Relaxed point defects in NaFeO2 (R-3m)

Each is one defect in a periodic cell, named by the atoms that it adds and removes. Nearby atoms may have rearranged, and its site needn't be the most stable one. Unless it was free, the lattice is the bulk crystal's, which may come from another functional.

One O vacancy (Fe24Na24O47, net moment 2 μB), relaxed in r2SCAN+U:
95
Lattice="9.0857 5.2457 0 0 -10.4913 0 1.5143 -14.8627 -10.6938" pbc="T T T"
Na 4.55 -20.115 -10.684
Na 7.576 -20.122 -10.673
Na 9.081 -17.479 -10.691
Na 7.571 -14.858 -10.684
Na 6.035 -12.25 -10.69
Na 9.082 -12.225 -10.668
Na 10.594 -9.629 -10.687
O 1.518 -21.815 -9.134
O 3.043 -19.229 -9.102
O 6.068 -19.235 -9.107
O 1.588 -16.626 -9.116
O 4.597 -16.634 -9.139
O 7.589 -16.611 -9.094
O 3.002 -14 -9.094
O 6.04 -14.001 -9.098
O 9.086 -13.98 -9.107
O 4.518 -11.377 -9.093
O 7.486 -11.411 -9.134
O 9.118 -8.726 -9.072
Fe 3.063 -15.763 -8.1
Fe 1.518 -13.059 -8.087
Fe 9.087 -10.502 -8.061
Fe 4.557 -18.365 -8.021
Fe 1.517 -18.345 -8.017
Fe 6.067 -15.74 -8.022
Fe 9.085 -15.721 -8.018
Fe 4.543 -13.114 -8.007
Fe 7.568 -13.095 -8.025
Fe 3.041 -10.477 -8.02
Fe 6.091 -10.494 -8.012
Fe 7.576 -7.884 -7.991
O 3.019 -17.447 -6.925
O 4.506 -14.865 -6.933
O 7.573 -14.867 -6.93
O 3.004 -12.273 -6.927
O 6.05 -12.249 -6.914
O 9.107 -12.242 -6.93
O 1.515 -9.617 -6.932
O 4.526 -9.611 -6.929
O 7.521 -9.575 -6.898
O 6.053 -6.984 -6.925
O 9.117 -7.021 -6.921
Na 6.066 -13.993 -5.351
Na 1.515 -11.364 -5.352
Na 4.547 -11.356 -5.352
Na 7.574 -11.357 -5.365
Na 3.026 -8.744 -5.352
Na 4.541 -6.116 -5.355
Na 9.079 -3.505 -5.353
Na 1.505 -16.685 -5.318
Na 3.088 -13.956 -5.317
Na 6.029 -8.736 -5.343
Na 9.007 -8.721 -5.323
Na 7.57 -6.117 -5.348
O 1.512 -13.123 -3.778
O 4.55 -13.112 -3.759
O 3.029 -10.495 -3.76
O 6.057 -10.49 -3.758
O 9.089 -10.49 -3.776
O 1.512 -7.878 -3.756
O 4.536 -7.868 -3.756
O 7.562 -7.864 -3.753
O 3.022 -5.244 -3.779
O 6.056 -5.245 -3.758
O 9.083 -5.249 -3.758
O 7.574 -2.623 -3.758
Fe 3.031 -12.24 -2.674
Fe 1.512 -9.621 -2.673
Fe 4.542 -9.618 -2.672
Fe 7.566 -9.616 -2.669
Fe 3.028 -6.996 -2.673
Fe 6.053 -6.994 -2.667
Fe 9.083 -6.995 -2.67
Fe 1.514 -4.373 -2.683
Fe 4.546 -4.373 -2.671
Fe 7.571 -4.373 -2.669
Fe 9.082 -1.751 -2.671
Fe 6.06 -1.747 -2.676
O 1.516 -11.372 -1.59
O 3.024 -8.746 -1.585
O 6.055 -8.744 -1.584
O 1.514 -6.118 -1.594
O 4.536 -6.118 -1.589
O 7.57 -6.12 -1.581
O 3.031 -3.501 -1.597
O 6.06 -3.5 -1.584
O 9.085 -3.499 -1.582
O 4.544 -0.876 -1.587
O 7.574 -0.872 -1.589
O 9.086 1.749 -1.593
Na 1.515 -7.863 -0.004
Na 0.003 -5.227 0
Na 1.534 -2.64 -0.01
Na 4.564 -2.632 0.001
Na 3.033 -0.005 -0.003
